Relaxed surfaces of V7Si16 (F222)

Miller indices refer to the conventional cell with roughly a = 4.5 Å, b = 7.8 Å, c = 67.1 Å. A slab's termination, or an adsorbate's site, needn't be the most stable one. Unless it was free, the lattice is the bulk crystal's, which may come from another functional.

A (111) slab (96 Si and 42 V atoms, net moment 9 μB), relaxed in r2SCAN with the first 52 atoms held:
138
Lattice="4.5197 0 0 -1.1381 33.5732 0 0 0 26.5337" pbc="T T F"
Si 0.034 5.185 11.175
V 2.26 28.195 11.197
Si 3.504 17.678 11.301
Si 2.242 9.4 11.42
Si 1.149 19.676 11.414
Si 0.048 11.494 11.543
V 3.398 0.939 11.567
Si 3.416 23.944 11.589
Si 1.103 26.052 11.708
V 3.398 7.254 11.936
Si 2.266 15.655 11.902
Si 3.419 30.263 11.957
Si 0.014 21.813 12.09
Si 1.104 32.368 12.08
Si 0.038 3.006 12.327
V 3.398 13.502 12.302
Si 2.242 5.11 12.451
Si 0.007 28.122 12.47
Si 0.034 9.325 12.699
V 3.398 19.727 12.666
Si 1.143 0.864 12.84
Si 2.228 11.419 12.821
V 1.138 23.877 12.909
Si 0.01 15.593 12.951
V 3.398 25.975 13.032
Si 1.143 7.18 13.207
V 1.138 30.187 13.279
V 3.398 32.29 13.402
Si 2.262 21.732 13.483
V 2.276 2.928 13.648
Si 1.188 13.548 13.659
V 0.016 5.034 13.771
Si 3.292 17.533 13.783
Si 2.269 28.041 13.84
Si 1.127 19.53 13.905
V 2.276 9.237 14.017
V 0.016 11.37 14.142
Si 3.409 0.784 14.211
Si 3.38 23.789 14.228
Si 1.174 25.897 14.356
Si 3.41 7.1 14.583
Si 3.377 30.108 14.6
V 0.016 21.63 14.743
Si 1.172 32.214 14.724
Si 3.365 13.476 14.877
Si -0.005 2.852 14.969
Si 2.31 4.956 15.092
V 0.016 27.966 15.114
Si 1.26 17.449 15.218
Si -0.002 9.171 15.337
Si 3.425 19.446 15.33
Si 2.324 11.265 15.46
V -0.012 28.433 7.425
Si 1.001 17.793 7.593
Si 2.472 11.799 7.681
V 1.137 1.164 7.779
Si 3.429 26.286 7.803
Si -0.119 15.725 7.906
Si 1 23.99 7.924
Si 0.942 30.58 8
Si -0.959 32.535 8.127
V 1.151 7.47 8.15
Si 2.34 21.889 8.253
Si 2.097 3.311 8.382
Si 0.18 5.281 8.517
V 1.122 13.673 8.454
Si 2.238 28.355 8.568
Si 2.166 9.656 8.71
Si 2.185 15.88 8.764
V 1.186 19.867 8.843
Si 3.398 1.096 8.93
Si 0.067 11.504 8.868
V 3.327 24.087 8.974
V 1.129 26.212 9.131
Si 3.418 7.42 9.309
V 3.332 30.415 9.372
Si 3.416 13.652 9.516
Si 0.038 21.928 9.514
V 1.187 32.524 9.495
V -0.044 3.157 9.747
V 2.334 5.269 9.862
Si 3.397 19.795 9.905
Si 1.007 17.654 9.954
Si -0.012 28.271 9.954
V 0.021 9.449 10.138
Si 1.139 1.012 10.313
V 2.274 11.563 10.29
Si 1.095 24.008 10.355
Si 3.405 26.131 10.408
Si 1.15 7.316 10.698
Si 1.092 30.335 10.657
Si -1.091 32.451 10.784
Si 1.076 13.699 10.926
V 2.27 21.869 10.878
Si 2.233 3.076 11.028
V 1.151 0.714 15.443
Si 1.145 23.718 15.53
Si 3.357 25.83 15.605
Si 0.105 15.425 15.726
V 1.155 7.035 15.819
Si 2.277 21.623 15.949
Si 1.174 30.031 15.873
Si 3.371 32.148 15.991
Si 2.31 2.778 16.243
V 1.179 13.284 16.259
Si -0.009 4.899 16.352
Si 2.264 27.888 16.457
Si 2.322 9.076 16.595
V 1.184 19.568 16.568
Si 0.009 11.161 16.65
Si 3.413 0.638 16.811
Si 2.417 15.426 16.771
V 3.405 23.667 16.831
V 1.068 25.725 16.959
Si 3.442 6.964 17.196
V 3.433 29.971 17.197
V 1.105 32.057 17.318
Si 3.407 13.31 17.441
Si -0.094 21.496 17.41
V 0.051 2.725 17.564
V 2.25 4.822 17.687
Si 0.002 27.823 17.697
Si 1.899 17.471 17.799
V 0.056 9.055 17.909
Si 3.449 19.227 17.87
Si 1.152 0.573 18.028
V 2.276 11.114 18.016
Si 1.194 23.465 18.114
Si 3.228 25.814 18.092
Si 1.187 6.938 18.416
Si 1.264 29.767 18.364
V 2.137 21.244 18.468
Si 3.272 32.141 18.491
Si 2.403 2.519 18.729
Si -0.092 4.91 18.842
Si 0.069 11.735 18.93
Si 2.396 8.951 19.088
Si 0.912 19.113 19.142

A (135) slab (160 Si and 70 V atoms, net moment 10 μB), relaxed in r2SCAN with the first 86 atoms held:
230
Lattice="7.8472 0 0 -1.9853 33.9887 0 0 0 25.7016" pbc="T T F"
Si 0.635 1.026 10.839
Si 3.185 1.026 10.839
V 5.834 1.025 10.839
Si 2.506 22.113 10.911
Si 5.21 22.099 10.998
V -0.066 22.229 10.976
V 3.867 9.532 11.127
Si 6.465 9.538 11.098
Si 1.27 9.528 11.157
Si 0.568 30.673 11.224
Si 3.214 30.664 11.281
V 5.815 30.668 11.252
V -0.056 11.605 11.477
Si 2.546 11.611 11.501
Si 5.189 11.619 11.456
V 1.891 32.748 11.603
Si 4.492 32.743 11.629
Si -0.709 32.752 11.577
Si 0.464 19.945 11.736
Si 3.337 19.945 11.737
Si 0.635 7.264 11.889
Si 3.186 7.264 11.892
V 5.834 7.265 11.891
V -0.066 28.401 12.016
Si 2.585 28.4 12.017
Si 5.131 28.4 12.015
V 3.867 15.704 12.168
Si 1.191 15.83 12.173
Si 6.543 15.824 12.204
V -0.047 2.919 12.304
Si 2.552 2.923 12.276
Si 5.201 2.914 12.332
Si 5.11 17.818 12.412
V 1.901 24.034 12.426
Si 4.502 24.068 12.389
Si -0.701 24.054 12.472
Si 1.276 5.002 12.628
Si 2.624 17.781 12.63
V 3.877 4.997 12.654
Si 6.477 4.993 12.681
Si 0.58 26.126 12.802
Si 3.222 26.134 12.756
V 5.824 26.14 12.781
Si 0.646 13.497 12.932
V 5.834 13.523 12.946
Si 3.174 13.494 12.95
V 1.919 0.649 13.067
Si 4.568 0.65 13.068
Si 7.118 0.65 13.068
Si 6.439 21.738 13.14
Si 1.296 21.723 13.227
V 3.867 21.853 13.204
Si 2.55 9.162 13.326
V -0.047 9.157 13.356
Si 5.203 9.152 13.385
Si -0.7 30.288 13.509
V 1.901 30.292 13.481
Si 4.501 30.298 13.453
Si 1.275 11.244 13.684
V 3.877 11.229 13.705
Si 6.479 11.236 13.73
Si 3.224 32.376 13.805
V 5.824 32.373 13.831
Si 0.578 32.367 13.858
Si -0.577 19.569 13.965
Si 4.397 19.569 13.965
V 1.919 6.889 14.119
Si 4.568 6.889 14.118
Si 7.119 6.888 14.121
Si -1.329 28.024 14.245
Si 1.216 28.024 14.244
V 3.867 28.025 14.244
V -0.047 15.329 14.396
Si 2.629 15.449 14.432
Si 5.124 15.454 14.401
V 3.886 2.543 14.533
Si 6.485 2.547 14.505
Si 1.287 2.538 14.56
Si 1.196 17.443 14.64
Si 0.588 23.693 14.617
Si 3.232 23.679 14.701
V 5.834 23.658 14.654
V -0.038 4.621 14.883
Si 2.563 4.618 14.909
Si 5.209 4.627 14.857
Si 6.557 17.406 14.859
Si 3.174 7.925 7.354
Si 0.659 8.098 7.388
V 5.848 7.999 7.494
Si 5.126 29.079 7.478
Si 2.611 29.278 7.512
Si 2.636 20.818 7.628
V -0.053 29.152 7.612
Si 6.7 16.354 7.651
Si 2.661 3.651 7.83
Si 1.282 16.267 7.751
V 3.89 16.475 7.828
Si 5.256 3.593 7.938
Si 4.608 24.815 7.945
V 0.016 3.645 7.989
Si -0.652 24.725 8.047
Si 6.479 5.717 8.105
V 1.956 24.817 8.103
Si 1.288 5.774 8.152
Si 0.563 26.866 8.242
V 3.912 5.718 8.261
Si 2.745 18.548 8.301
Si 3.231 26.944 8.28
Si 0.343 14.13 8.4
V 5.862 26.876 8.385
Si 4.31 1.415 8.541
Si 3.212 14.199 8.468
Si 7.183 1.328 8.587
V 5.727 14.292 8.559
Si 5.27 18.334 8.618
V 1.843 1.487 8.672
Si 6.304 22.455 8.676
V 3.816 22.637 8.742
Si 2.572 9.894 8.826
Si 5.22 9.937 8.843
Si 1.321 22.506 8.791
V -0.069 9.873 8.976
Si -0.667 31.091 8.974
Si 4.518 31.053 8.95
Si -0.055 20.552 9.144
V 1.894 31.043 9.114
Si 1.236 11.928 9.193
Si 6.42 11.982 9.175
V 3.856 11.975 9.33
Si 0.532 33.144 9.29
Si 3.219 33.113 9.316
Si 4.161 20.303 9.498
V 5.818 33.122 9.46
Si 7.121 7.606 9.635
Si 4.549 7.672 9.642
V 1.916 7.644 9.661
Si -1.348 28.824 9.763
Si 1.23 28.759 9.751
V 3.87 28.795 9.787
V -0.023 16.065 9.97
Si 2.549 16.146 9.96
Si 5.138 16.188 9.982
Si 1.065 18.277 9.972
Si 1.302 3.316 10.142
V 3.895 3.313 10.125
Si 6.483 3.267 10.055
V 5.843 24.42 10.225
Si 0.574 24.461 10.212
Si 3.258 24.44 10.271
V -0.039 5.366 10.415
Si 2.572 5.377 10.439
Si 5.238 5.39 10.363
Si -0.681 26.54 10.491
V 1.911 26.517 10.537
Si 6.621 18.139 10.62
Si 4.519 26.508 10.555
V 1.867 13.832 10.669
Si -0.794 13.855 10.699
Si 4.54 13.867 10.724
Si -0.678 25.754 14.974
V 1.914 25.753 14.985
Si 4.507 25.765 15.044
Si 4.57 13.104 15.142
Si -0.745 13.098 15.181
V 1.888 13.157 15.217
Si 0.636 0.266 15.287
Si 3.173 0.292 15.332
V 5.81 0.324 15.358
Si 2.527 21.413 15.363
V -0.067 21.55 15.435
Si 5.258 21.339 15.529
Si 1.289 8.75 15.618
V 3.865 8.804 15.579
Si 6.467 8.776 15.55
Si 0.571 29.921 15.674
Si 3.236 29.903 15.741
V 5.809 29.952 15.701
V -0.041 10.816 15.893
Si 5.203 10.84 15.87
Si 1.071 19.454 15.939
Si 2.53 10.874 15.951
Si -0.7 31.986 15.998
V 1.897 31.977 16.027
Si 3.513 19.205 16.075
Si 4.476 32.039 16.091
Si 0.537 6.471 16.43
Si 3.293 6.544 16.426
V 5.843 6.509 16.351
V -0.066 27.652 16.478
V 3.934 14.924 16.567
Si 6.493 14.993 16.644
Si 2.479 27.61 16.554
Si 5.23 27.71 16.551
V -0.024 2.182 16.675
Si 1.231 15.055 16.663
Si 5.208 2.2 16.823
Si 5.221 17.096 16.802
V 1.917 23.278 16.801
Si 2.531 2.165 16.858
Si 4.484 23.329 16.917
V 3.913 4.236 17.008
Si 2.779 16.99 17.036
Si -0.666 23.389 16.967
Si 1.334 4.247 17.085
Si 6.568 4.267 17.146
V 5.863 25.425 17.125
Si 3.263 25.389 17.222
V 5.745 12.69 17.326
Si 0.69 25.413 17.268
Si 0.41 12.738 17.449
Si 3.243 12.749 17.413
V -0.157 33.82 17.468
Si 2.316 33.881 17.601
Si 5.2 33.967 17.555
V -0.065 8.494 17.72
V 3.81 21.053 17.655
Si 6.407 21.22 17.743
Si 2.507 8.424 17.802
Si 5.155 8.375 17.802
Si 0.976 21.074 17.784
V 1.88 29.642 17.843
Si -0.751 29.533 17.926
Si 4.455 29.586 17.927
V 3.906 10.46 18.02
Si 1.305 10.549 18.1
V 5.844 31.631 18.145
Si 6.51 10.509 18.157
Si 3.251 31.701 18.228
Si 4.12 18.626 18.277
Si 0.615 31.655 18.293
